Relaxed structures: Si0.6875Ge0.3125/Si0.75Ge0.25 on Si(001)

Each layer is strained to the substrate's lattice, and an alloy is one quasirandom cell.

A superlattice of the two layers (Ge27Si69), relaxed in r2SCAN:
96
Lattice="7.682 0 0 0 7.682 0 0 0 33.1626" pbc="T T T"
Si 3.805 3.841 0.646
Si 0.034 3.858 0.667
Si 0.016 7.664 0.681
Ge 3.826 7.68 0.68
Si 5.793 0 2.032
Ge 5.757 3.839 2.017
Si 1.924 3.858 2.052
Si 1.89 7.664 2.072
Si 1.895 5.761 3.43
Ge 5.789 5.788 3.446
Ge 1.917 1.919 3.456
Ge 5.765 1.892 3.465
Si 0.028 5.746 4.842
Ge 3.812 5.802 4.841
Si 0.003 1.936 4.864
Si 3.838 1.884 4.861
Si 0.004 3.844 6.203
Ge 3.84 3.82 6.224
Si 3.835 0.022 6.276
Ge 0.006 7.679 6.252
Si 5.742 0.001 7.648
Ge 1.887 3.838 7.646
Ge 5.797 3.842 7.641
Si 1.94 0.004 7.651
Si 1.914 1.895 9.025
Si 5.768 1.9 9.029
Si 1.917 5.788 9.02
Si 5.764 5.784 9.024
Si 0.006 1.905 10.388
Si 3.834 1.937 10.369
Si 3.838 5.746 10.364
Si 0.002 5.778 10.383
Si 0.027 3.841 11.721
Si 3.812 3.845 11.731
Si 0.002 0.001 11.761
Ge 3.839 7.679 11.766
Si 5.792 0.005 13.132
Ge 5.765 3.835 13.097
Si 1.914 3.861 13.115
Si 1.89 7.662 13.14
Ge 1.915 1.921 14.517
Si 1.887 5.761 14.499
Ge 5.797 5.78 14.531
Ge 5.767 1.901 14.559
Si 0.016 1.919 15.949
Si 3.825 1.916 15.936
Si 0.035 5.763 15.933
Ge 3.805 5.771 15.91
Si 0.014 0.001 17.307
Si 3.827 0.019 17.309
Si 0.035 3.842 17.283
Si 3.806 3.826 17.282
Si 5.757 0.015 18.647
Ge 5.758 3.824 18.64
Si 1.925 0 18.681
Si 1.925 3.842 18.675
Si 1.947 1.92 20.026
Si 5.733 1.9 20.031
Si 1.926 5.763 20.045
Ge 5.757 5.783 20.069
Si 3.84 1.936 21.412
Ge 7.681 1.911 21.391
Si 3.81 5.744 21.443
Si 0.031 5.77 21.422
Ge 3.84 0.007 22.825
Si 3.818 3.832 22.798
Ge 0.024 3.858 22.819
Ge 0.002 7.663 22.85
Si 1.926 0.024 24.228
Si 1.949 3.815 24.206
Ge 5.73 3.844 24.226
Si 5.756 7.679 24.248
Si 1.926 1.92 25.587
Si 5.758 1.9 25.614
Ge 1.929 5.761 25.593
Si 5.754 5.781 25.621
Si 0.01 1.916 26.954
Si 3.832 1.913 26.963
Si 3.858 5.769 26.99
Si 7.665 5.765 26.981
Si 0.003 0.008 28.338
Si 3.838 0.004 28.34
Si 0.023 3.833 28.311
Si 3.818 3.837 28.312
Si 5.758 0.025 29.693
Si 1.921 3.844 29.693
Ge 5.762 3.813 29.684
Si 1.923 7.678 29.7
Si 1.942 1.92 31.041
Si 5.738 1.9 31.088
Si 1.916 5.761 31.066
Ge 5.766 5.782 31.099
Ge 0.016 1.916 32.447
Si 3.823 1.935 32.438
Si 3.807 5.745 32.45
Si 0.035 5.765 32.471
